Relaxed surfaces of YCaNi4Si4 (Cmmm)

Miller indices refer to the conventional cell with roughly a = 5.6 Å, b = 9.6 Å, c = 5.6 Å. A slab's termination, or an adsorbate's site, needn't be the most stable one. Unless it was free, the lattice is the bulk crystal's, which may come from another functional.

A (131) slab (4 Ca, 16 Ni, 16 Si and 4 Y atoms), relaxed in RPBE:
40
Lattice="7.9851 0 0 2.0269 7.7675 0 0 0 24.1149" pbc="T T F"
Ni 2.955 5.446 7.896
Ni 1.938 1.559 7.961
Si 4.118 0.974 8.105
Si 5.129 4.9 8.11
Ca 6.845 2.361 8.203
Y 7.851 6.252 8.425
Si 1.607 3.735 8.465
Si 2.602 7.597 8.479
Ni 3.871 3.132 8.877
Ni 4.87 7.023 8.899
Ni 4.938 0.791 10.237
Ni 5.965 4.657 10.234
Si 7.163 0.212 10.494
Si 8.195 4.078 10.481
Y 1.917 1.568 10.783
Ca 2.936 5.455 10.789
Si 4.707 2.919 11.092
Si 5.729 6.801 11.098
Ni 6.952 2.349 11.414
Ni 7.958 6.205 11.415
Ni 7.927 0.03 12.7
Ni 8.933 3.885 12.7
Si 3.193 3.316 13.022
Si 4.198 7.202 13.017
Ca 4.964 0.78 13.326
Y 5.983 4.667 13.332
Si 7.69 2.157 13.634
Si 8.722 6.023 13.621
Ni 1.935 1.578 13.881
Ni 2.962 5.444 13.878
Ni 4.029 3.103 15.238
Ni 5.056 6.98 15.216
Si 6.293 2.5 15.65
Si 7.325 6.405 15.636
Y 2.076 7.751 15.69
Ca 1.055 3.874 15.912
Si 2.771 1.335 16.005
Si 3.782 5.261 16.01
Ni 4.945 0.789 16.218
Ni 5.962 4.676 16.154

A (131) slab with H added as an adsorbate (4 Ca, 1 H, 16 Ni, 16 Si and 4 Y atoms), relaxed in RPBE with the first 20 atoms held:
41
Lattice="7.9851 0 0 2.0269 7.7675 0 0 0 24.1149" pbc="T T F"
Ni 2.955 5.446 6.646
Ni 1.938 1.559 6.711
Si 4.118 0.974 6.855
Si 5.129 4.9 6.86
Ca 6.845 2.361 6.953
Si 1.607 3.735 7.215
Y 7.851 6.252 7.175
Si 2.602 7.597 7.229
Ni 3.871 3.132 7.627
Ni 4.87 7.023 7.649
Ni 4.938 0.791 8.987
Ni 5.965 4.657 8.984
Si 7.163 0.212 9.244
Si 8.195 4.078 9.231
Y 1.917 1.568 9.533
Ca 2.936 5.455 9.539
Si 4.707 2.919 9.842
Si 5.729 6.801 9.848
Ni 6.952 2.349 10.164
Ni 7.958 6.205 10.165
Ni 7.92 0.025 11.463
Ni 8.929 3.897 11.453
Si 3.186 3.312 11.768
Si 4.201 7.21 11.755
Ca 4.963 0.786 12.073
Y 5.962 4.666 12.088
Si 7.709 2.158 12.391
Si 8.702 6.026 12.377
Ni 2.947 5.455 12.617
Ni 1.95 1.568 12.651
Ni 3.974 3.101 14.005
Ni 5.02 7.003 13.964
Si 6.251 2.511 14.369
Si 7.294 6.423 14.368
Y 0.014 0.026 14.471
Ca 1.024 3.867 14.668
Si 3.771 5.267 14.735
Si 2.706 1.34 14.8
Ni 5.947 4.685 14.897
Ni 4.898 0.802 14.983
H 1.45 1.534 15.824

A (131) slab with H added as an adsorbate (4 Ca, 1 H, 16 Ni, 16 Si and 4 Y atoms), relaxed in RPBE with the first 20 atoms held:
41
Lattice="7.9851 0 0 2.0269 7.7675 0 0 0 24.1149" pbc="T T F"
Ni 2.955 5.446 6.646
Ni 1.938 1.559 6.711
Si 4.118 0.974 6.855
Si 5.129 4.9 6.86
Ca 6.845 2.361 6.953
Si 1.607 3.735 7.215
Y 7.851 6.252 7.175
Si 2.602 7.597 7.229
Ni 3.871 3.132 7.627
Ni 4.87 7.023 7.649
Ni 4.938 0.791 8.987
Ni 5.965 4.657 8.984
Si 7.163 0.212 9.244
Si 8.195 4.078 9.231
Y 1.917 1.568 9.533
Ca 2.936 5.455 9.539
Si 4.707 2.919 9.842
Si 5.729 6.801 9.848
Ni 6.952 2.349 10.164
Ni 7.958 6.205 10.165
Ni 8.945 3.874 11.447
Ni 7.908 0.008 11.458
Si 3.201 3.316 11.79
Si 4.197 7.195 11.761
Ca 4.957 0.791 12.059
Y 5.977 4.667 12.056
Si 7.689 2.159 12.372
Si 8.729 5.988 12.386
Ni 1.919 1.567 12.599
Ni 2.98 5.44 12.647
Ni 4.081 3.145 14.018
Ni 5.048 6.994 13.957
Y 0.076 0.002 14.433
Si 6.311 2.513 14.383
Si 7.299 6.45 14.373
Ca 1.08 3.864 14.634
Si 2.785 1.366 14.72
Si 3.794 5.279 14.796
Ni 4.951 0.818 14.942
Ni 6.002 4.685 14.976
H 7.331 5.268 15.685

A (131) slab with N added as an adsorbate (4 Ca, 1 N, 16 Ni, 16 Si and 4 Y atoms), relaxed in RPBE with the first 20 atoms held:
41
Lattice="7.9851 0 0 2.0269 7.7675 0 0 0 24.1149" pbc="T T F"
Ni 2.955 5.446 6.646
Ni 1.938 1.559 6.711
Si 4.118 0.974 6.855
Si 5.129 4.9 6.86
Ca 6.845 2.361 6.953
Si 1.607 3.735 7.215
Y 7.851 6.252 7.175
Si 2.602 7.597 7.229
Ni 3.871 3.132 7.627
Ni 4.87 7.023 7.649
Ni 4.938 0.791 8.987
Ni 5.965 4.657 8.984
Si 7.163 0.212 9.244
Si 8.195 4.078 9.231
Y 1.917 1.568 9.533
Ca 2.936 5.455 9.539
Si 4.707 2.919 9.842
Si 5.729 6.801 9.848
Ni 6.952 2.349 10.164
Ni 7.958 6.205 10.165
Ni 7.938 0.022 11.486
Ni 8.939 3.887 11.483
Si 4.2 7.207 11.729
Si 3.187 3.311 11.753
Ca 4.971 0.793 12.054
Y 5.984 4.656 12.066
Si 7.681 2.154 12.404
Si 8.716 6.026 12.353
Ni 1.92 1.574 12.626
Ni 2.996 5.44 12.612
Ni 4.012 3.124 13.949
Ni 4.998 6.999 13.901
Si 7.217 6.427 14.269
Si 6.276 2.514 14.373
Si 2.787 1.352 14.7
Y 2.003 7.649 14.65
Si 3.755 5.262 14.839
Ni 4.935 0.79 14.941
Ca 9.019 3.995 14.875
Ni 5.923 4.691 14.88
N 2.367 5.74 15.667

A (131) slab with N added as an adsorbate (4 Ca, 1 N, 16 Ni, 16 Si and 4 Y atoms), relaxed in RPBE with the first 20 atoms held:
41
Lattice="7.9851 0 0 2.0269 7.7675 0 0 0 24.1149" pbc="T T F"
Ni 2.955 5.446 6.646
Ni 1.938 1.559 6.711
Si 4.118 0.974 6.855
Si 5.129 4.9 6.86
Ca 6.845 2.361 6.953
Si 1.607 3.735 7.215
Y 7.851 6.252 7.175
Si 2.602 7.597 7.229
Ni 3.871 3.132 7.627
Ni 4.87 7.023 7.649
Ni 4.938 0.791 8.987
Ni 5.965 4.657 8.984
Si 7.163 0.212 9.244
Si 8.195 4.078 9.231
Y 1.917 1.568 9.533
Ca 2.936 5.455 9.539
Si 4.707 2.919 9.842
Si 5.729 6.801 9.848
Ni 6.952 2.349 10.164
Ni 7.958 6.205 10.165
Ni 8.946 3.875 11.439
Ni 7.929 0.034 11.458
Si 3.189 3.322 11.77
Si 4.205 7.211 11.768
Ca 4.967 0.785 12.085
Y 5.988 4.637 12.08
Si 7.706 2.162 12.354
Si 8.744 6.01 12.357
Ni 2.978 5.464 12.638
Ni 1.947 1.573 12.679
Ni 3.982 3.164 13.963
Ni 5.051 7.014 13.958
Si 7.304 6.351 14.283
Si 6.202 2.628 14.376
Y 2.068 7.744 14.555
Ca 1.033 3.827 14.717
Si 2.882 1.341 14.768
Si 3.711 5.281 14.828
Ni 5.889 4.755 14.883
Ni 5.041 0.665 15.05
N 6.724 1.445 15.524
